Relaxed structures: P4/mmm FePt(101) on P63/mmc Ti2GaN(0001)

2 cells of FePt(101) on 3 of Ti2GaN(0001), with [11-1] along [1-100]; the film is strained by −2.5% and −5.0% in the plane and +4.1% along its normal. The learned potential PET-MAD placed the film on the substrate, for up to three pairs of terminations. DFT then relaxed up to 6 Å on each side of the interface, with the rest of the substrate held and the rest of the film rigid, and the same atoms of each slab alone.

The interface (12 Fe, 6 Ga, 6 N, 12 Pt and 12 Ti atoms), relaxed in r2SCAN+rVV10:
48
Lattice="0 5.1841 0 -4.4896 -2.592 0 0 0 38.4" pbc="T T F"
Ga -1.499 -0.865 6.832
Ga -2.996 1.727 6.832
Ga -0.003 1.727 6.832
Ti -2.997 -1.728 8.989
Ti -1.5 0.864 8.989
Ti -0.004 3.456 8.989
N -2.998 0.001 10.142
N -0.005 0.001 10.142
N -1.501 2.594 10.142
Ti -1.502 -0.863 11.298
Ti -2.998 1.729 11.298
Ti -0.005 1.729 11.298
Ga -2.993 -1.728 13.433
Ga -1.496 0.864 13.433
Ga 0 3.456 13.433
Ti -4.48 -0.872 15.586
Ti -1.488 -0.86 15.593
Ti -2.999 1.712 15.591
N -1.502 2.587 16.697
N -0.003 5.169 16.75
N -2.981 0.004 16.75
Ti -3.006 -1.727 17.874
Ti -1.473 0.909 17.918
Ti -0.026 3.407 17.921
Pt -4.131 -1.085 20.057
Pt -1.833 2.798 20.063
Fe -1.886 0.135 20.278
Fe -4.056 1.53 20.267
Fe -2.598 -1.085 22.431
Pt -0.337 0.227 22.447
Fe -0.341 2.811 22.45
Pt -2.574 1.529 22.451
Pt -3.331 0.222 24.692
Fe -1.083 1.521 24.678
Fe -3.331 2.816 24.682
Pt -1.087 4.11 24.695
Pt -4.089 -1.094 26.93
Fe -1.845 0.202 26.93
Fe -4.089 1.498 26.93
Pt -1.845 2.794 26.93
Fe -2.632 -1.163 29.217
Pt -0.388 0.133 29.217
Pt -2.632 1.429 29.217
Fe -0.388 2.725 29.217
Pt -3.42 0.065 31.504
Fe -1.175 1.361 31.504
Fe -3.42 2.657 31.504
Pt -1.175 3.953 31.504

The strained slab of P4/mmm FePt(101) alone (12 Fe and 12 Pt atoms), relaxed in r2SCAN+rVV10:
24
Lattice="0 5.1841 0 -4.4896 -2.592 0 0 0 25.6" pbc="T T F"
Fe -1.559 0.533 7.025
Fe -3.816 1.836 7.025
Pt -3.802 -0.746 7.344
Pt -1.564 3.131 7.341
Pt -0.401 -0.039 9.319
Pt -2.647 1.254 9.312
Fe -2.653 -1.351 9.592
Fe -0.411 2.539 9.592
Pt -3.371 0.001 11.713
Fe -1.138 1.277 11.668
Fe -3.382 2.572 11.668
Pt -1.125 3.89 11.715
Pt -4.124 -1.304 13.944
Fe -1.879 -0.008 13.944
Fe -4.124 1.288 13.944
Pt -1.879 2.584 13.944
Fe -2.667 -1.372 16.231
Pt -0.422 -0.076 16.231
Pt -2.667 1.22 16.231
Fe -0.422 2.516 16.231
Pt -3.455 -0.145 18.518
Fe -1.21 1.151 18.518
Fe -3.455 2.447 18.518
Pt -1.21 3.743 18.518
